Relaxed structures from a DFT study of these cases:
- C in place of one Ti atom 0.2 Å below the Si/Ti-terminated Ti5Si3(0001) surface
- C in place of one Ti atom 1.1 Å below the Si/Ti-terminated Ti5Si3(0001) surface
- C in place of one Ti atom 3.8 Å below the Si/Ti-terminated Ti5Si3(0001) surface
- C in place of one Ti atom 5.1 Å below the Si/Ti-terminated Ti5Si3(0001) surface

They can include metastable forms, forms that only their symmetry keeps from distorting, and reference structures, such as a clean host or a free molecule. Many lattices were held, and may come from another functional. Learned potentials proposed many of the starting structures, and made any amorphous part.

A slab (1 C, 18 Si and 27 Ti atoms), relaxed in rev-vdW-DF2 with the first 16 atoms held:
46
Lattice="7.4436 0 0 -3.7218 6.4463 0 0 0 26.3" pbc="T T F"
Si 2.915 0 5.5
Ti 5.585 0 5.5
Ti 0.929 1.609 5.5
Si -1.458 2.524 5.5
Si 2.264 3.922 5.5
Ti -2.793 4.837 5.5
Ti 3.722 2.149 6.776
Ti 0 4.298 6.776
Ti 1.858 0 8.052
Si 4.529 0 8.052
Ti -0.929 1.609 8.052
Si 1.458 2.524 8.052
Si -2.264 3.922 8.052
Ti 2.793 4.837 8.052
Ti 3.722 2.149 9.328
Ti 0 4.298 9.328
Si 2.917 0 10.582
Ti 5.597 0 10.62
Ti 0.921 1.6 10.594
Si 5.981 2.531 10.609
Si 2.259 3.915 10.609
Ti 4.643 4.846 10.594
Ti 3.719 2.139 11.877
Ti -0.003 4.307 11.877
Ti 1.836 0 13.084
Si 4.501 0 13.218
Ti 6.499 1.606 13.157
Si 1.446 2.513 13.152
Si 5.168 3.934 13.152
Ti 2.777 4.841 13.157
Ti 3.725 2.198 14.433
Ti 0.004 4.248 14.433
Si 2.959 0 15.553
Ti 5.604 0 15.7
Ti 0.864 1.514 15.709
Ti 4.586 4.932 15.71
Si 5.92 2.616 15.826
Si 2.199 3.83 15.827
C 7.426 0 16.872
Ti 3.709 1.9 17.163
Ti -0.013 4.546 17.163
Si 1.527 2.772 18.034
Si 5.248 3.674 18.034
Ti -0.739 1.493 18.075
Ti 2.982 4.954 18.075
Si 4.746 0 18.468

A slab (1 C, 18 Si and 27 Ti atoms), relaxed in rev-vdW-DF2 with the first 16 atoms held:
46
Lattice="7.4436 0 0 -3.7218 6.4463 0 0 0 26.3" pbc="T T F"
Si 2.915 0 5.5
Ti 5.585 0 5.5
Ti 0.929 1.609 5.5
Si -1.458 2.524 5.5
Si 2.264 3.922 5.5
Ti -2.793 4.837 5.5
Ti 3.722 2.149 6.776
Ti 0 4.298 6.776
Ti 1.858 0 8.052
Si 4.529 0 8.052
Ti -0.929 1.609 8.052
Si 1.458 2.524 8.052
Si -2.264 3.922 8.052
Ti 2.793 4.837 8.052
Ti 3.722 2.149 9.328
Ti 0 4.298 9.328
Ti 5.599 0.001 10.624
Ti 0.92 1.598 10.599
Si -1.458 2.54 10.616
Si 2.252 3.916 10.611
Ti 4.64 4.849 10.586
Si -0.799 6.439 10.579
Ti 3.713 2.13 11.865
Ti 0.004 4.321 11.907
Ti 1.813 0.002 13.065
Ti 6.5 1.587 13.146
Si -2.242 3.92 13.11
Si 1.424 2.544 13.152
Ti 2.792 4.839 13.163
Si 0.777 6.428 13.231
Ti 3.728 2.222 14.38
Ti -0.011 4.274 14.624
Si 2.801 0.131 15.434
Ti 0.827 1.561 15.639
Ti 4.545 4.857 15.565
Si 5.911 2.519 15.749
Si 2.244 3.802 15.817
Ti 1.766 6.397 15.798
C 0.009 5.983 16.895
Ti 3.763 1.965 17.115
Ti -1.733 6.401 17.938
Ti -0.78 1.434 18.04
Si -1.98 3.748 17.96
Si 1.496 2.636 18.076
Ti 3.184 4.818 18.072
Si 0.988 6.262 18.431

A slab (1 C, 18 Si and 27 Ti atoms), relaxed in rev-vdW-DF2 with the first 16 atoms held:
46
Lattice="7.4436 0 0 -3.7218 6.4463 0 0 0 26.3" pbc="T T F"
Si 2.915 0 5.5
Ti 5.585 0 5.5
Ti 0.929 1.609 5.5
Si -1.458 2.524 5.5
Si 2.264 3.922 5.5
Ti -2.793 4.837 5.5
Ti 3.722 2.149 6.776
Ti 0 4.298 6.776
Ti 1.858 0 8.052
Si 4.529 0 8.052
Ti -0.929 1.609 8.052
Si 1.458 2.524 8.052
Si -2.264 3.922 8.052
Ti 2.793 4.837 8.052
Ti 3.722 2.149 9.328
Ti 0 4.298 9.328
Ti 5.599 0.005 10.597
Ti 0.924 1.596 10.618
Si -1.455 2.54 10.616
Si 2.252 3.921 10.59
Ti -2.799 4.851 10.595
Si -0.795 6.438 10.608
Ti 3.713 2.158 11.861
Ti 0.01 4.293 11.916
Ti 1.858 0.024 13.146
Si -2.223 3.926 13.133
Ti 2.812 4.852 13.11
Si 0.787 6.425 13.139
Ti 6.528 1.584 13.163
Si 1.444 2.562 13.188
Ti 3.713 2.16 14.381
Ti -0.008 4.277 14.712
Ti -2.853 5.001 15.508
Si 5.889 2.462 15.636
Ti 1.914 6.423 15.569
Ti 0.923 1.63 15.667
Si 2.348 3.919 15.663
Si 2.974 0.084 15.754
C -0.192 3.15 16.873
Ti 3.754 2.228 17.113
Si -1.712 4.072 17.744
Ti 3.141 4.981 17.949
Ti 6.544 1.436 17.958
Si 1.387 2.845 18.045
Si 0.712 6.199 17.987
Ti 1.805 0.236 18.114

A slab (1 C, 18 Si and 27 Ti atoms), relaxed in rev-vdW-DF2 with the first 16 atoms held:
46
Lattice="7.4436 0 0 -3.7218 6.4463 0 0 0 26.3" pbc="T T F"
Si 2.915 0 5.5
Ti 5.585 0 5.5
Ti 0.929 1.609 5.5
Si -1.458 2.524 5.5
Si 2.264 3.922 5.5
Ti -2.793 4.837 5.5
Ti 3.722 2.149 6.776
Ti 0 4.298 6.776
Ti 1.858 0 8.052
Si 4.529 0 8.052
Ti -0.929 1.609 8.052
Si 1.458 2.524 8.052
Si -2.264 3.922 8.052
Ti 2.793 4.837 8.052
Ti 3.722 2.149 9.328
Ti 0 4.298 9.328
Ti 5.616 0.024 10.57
Ti 0.942 1.603 10.628
Si -1.446 2.559 10.609
Si 2.248 3.935 10.587
Ti -2.798 4.851 10.559
Si -0.784 6.418 10.611
Ti 3.688 2.174 11.839
Ti 0.052 4.298 12.056
Ti 2.926 4.894 13.043
Si 4.514 0.023 13.092
Ti 6.54 1.543 13.067
Ti -1.926 6.444 13.091
Si 1.446 2.542 13.238
Si -2.198 3.853 13.172
C 1.052 4.69 13.887
Ti 3.688 2.091 14.367
Si 2.123 3.811 15.443
Si 5.941 2.512 15.514
Ti 1.798 6.377 15.54
Ti 0.836 1.444 15.647
Ti 4.552 4.817 15.629
Si -0.836 6.387 15.58
Ti -0.072 4.225 16.907
Ti 3.677 2.11 17.059
Ti 2.712 4.764 17.827
Ti 6.435 1.574 17.925
Ti -1.877 6.405 17.971
Si 0.779 6.37 18.106
Si 1.36 2.457 18.162
Si 5.108 3.92 18.179

A slab (1 C, 18 Si and 27 Ti atoms), relaxed in rev-vdW-DF2 with the first 16 atoms held:
46
Lattice="7.4436 0 0 -3.7218 6.4463 0 0 0 26.3" pbc="T T F"
Si 2.915 0 5.5
Ti 5.585 0 5.5
Ti 0.929 1.609 5.5
Si -1.458 2.524 5.5
Si 2.264 3.922 5.5
Ti -2.793 4.837 5.5
Ti 3.722 2.149 6.776
Ti 0 4.298 6.776
Ti 1.858 0 8.052
Si 4.529 0 8.052
Ti -0.929 1.609 8.052
Si 1.458 2.524 8.052
Si -2.264 3.922 8.052
Ti 2.793 4.837 8.052
Ti 3.722 2.149 9.328
Ti 0 4.298 9.328
Ti 1.915 6.446 10.507
Ti 0.942 1.571 10.591
Si -1.425 2.546 10.604
Si 2.233 3.917 10.586
Ti 4.642 4.839 10.62
Si -0.765 6.412 10.664
Ti 3.712 2.198 11.828
Ti 0.01 4.265 12.073
Si 4.688 0.086 12.868
Ti -0.839 1.572 13.085
Ti 2.884 4.805 13.084
Si 1.495 2.51 13.229
Ti -1.774 6.385 13.249
Si 5.202 3.811 13.256
C -0.011 5.926 14.301
Ti 3.697 1.941 14.397
Si 2.144 3.724 15.547
Ti 1.737 6.339 15.485
Si 5.894 2.483 15.555
Ti 0.796 1.447 15.66
Ti 4.453 4.774 15.738
Si -0.942 6.388 15.821
Ti -0.077 4.085 16.995
Ti 3.653 2.093 17.122
Ti 6.444 1.453 17.94
Ti 2.714 4.682 17.974
Ti -1.897 6.302 18.111
Si 0.744 6.29 18.069
Si 1.346 2.359 18.258
Si 5.112 3.82 18.283

A slab (1 C, 18 Si and 27 Ti atoms), relaxed in rev-vdW-DF2 with the first 16 atoms held:
46
Lattice="7.4436 0 0 -3.7218 6.4463 0 0 0 26.3" pbc="T T F"
Si 2.915 0 5.5
Ti 5.585 0 5.5
Ti 0.929 1.609 5.5
Si -1.458 2.524 5.5
Si 2.264 3.922 5.5
Ti -2.793 4.837 5.5
Ti 3.722 2.149 6.776
Ti 0 4.298 6.776
Ti 1.858 0 8.052
Si 4.529 0 8.052
Ti -0.929 1.609 8.052
Si 1.458 2.524 8.052
Si -2.264 3.922 8.052
Ti 2.793 4.837 8.052
Ti 3.722 2.149 9.328
Ti 0 4.298 9.328
Si 2.933 0 10.597
Ti 5.603 0 10.603
Ti 0.915 1.585 10.573
Si 5.981 2.526 10.621
Si 2.259 3.92 10.621
Ti -2.807 4.861 10.573
Ti 3.726 2.151 11.883
Ti 0.004 4.296 11.883
Si 4.491 0 13.134
Ti -0.857 1.499 13.206
Si 1.512 2.566 13.186
Si -2.21 3.88 13.187
Ti 2.865 4.947 13.206
C 7.395 -0.001 14.499
Ti 3.741 2.117 14.474
Ti 0.02 4.329 14.474
Ti 5.642 -0.001 15.707
Ti 0.874 1.483 15.665
Si -1.491 2.596 15.737
Si 2.23 3.849 15.739
Ti -2.848 4.962 15.666
Si 3.003 0 15.853
Ti 3.736 2.187 17.198
Ti 0.012 4.259 17.198
Ti 6.497 1.619 18.134
Ti 2.775 4.825 18.135
Ti 1.897 0 18.205
Si 4.548 0 18.251
Si 1.438 2.471 18.287
Si -2.284 3.975 18.29

A slab (1 C, 18 Si and 27 Ti atoms), relaxed in rev-vdW-DF2 with the first 16 atoms held:
46
Lattice="7.4436 0 0 -3.7218 6.4463 0 0 0 26.3" pbc="T T F"
Si 2.915 0 5.5
Ti 5.585 0 5.5
Ti 0.929 1.609 5.5
Si -1.458 2.524 5.5
Si 2.264 3.922 5.5
Ti -2.793 4.837 5.5
Ti 3.722 2.149 6.776
Ti 0 4.298 6.776
Ti 1.858 0 8.052
Si 4.529 0 8.052
Ti -0.929 1.609 8.052
Si 1.458 2.524 8.052
Si -2.264 3.922 8.052
Ti 2.793 4.837 8.052
Ti 3.722 2.149 9.328
Ti 0 4.298 9.328
Si 2.976 0 10.596
Ti 5.623 0 10.62
Si -1.485 2.578 10.603
Si 2.236 3.868 10.603
Ti 0.871 1.494 10.687
Ti -2.851 4.952 10.687
C 7.407 0 11.851
Ti 3.751 2.167 11.894
Ti 0.029 4.28 11.895
Si 4.496 0 13.146
Ti -0.85 1.497 13.141
Ti 2.872 4.949 13.142
Si 1.518 2.566 13.221
Si -2.204 3.881 13.223
Ti 3.726 2.091 14.485
Ti 0.005 4.355 14.485
Ti 5.642 0 15.694
Si -1.454 2.547 15.7
Si 2.268 3.898 15.703
Ti 0.927 1.565 15.792
Ti -2.795 4.881 15.794
Si 3 0 15.872
Ti 3.753 2.21 17.201
Ti 0.028 4.236 17.201
Ti -0.912 1.612 18.114
Ti 2.809 4.833 18.115
Ti 1.926 0 18.222
Si 4.569 0 18.234
Si 1.467 2.48 18.361
Si -2.256 3.967 18.365
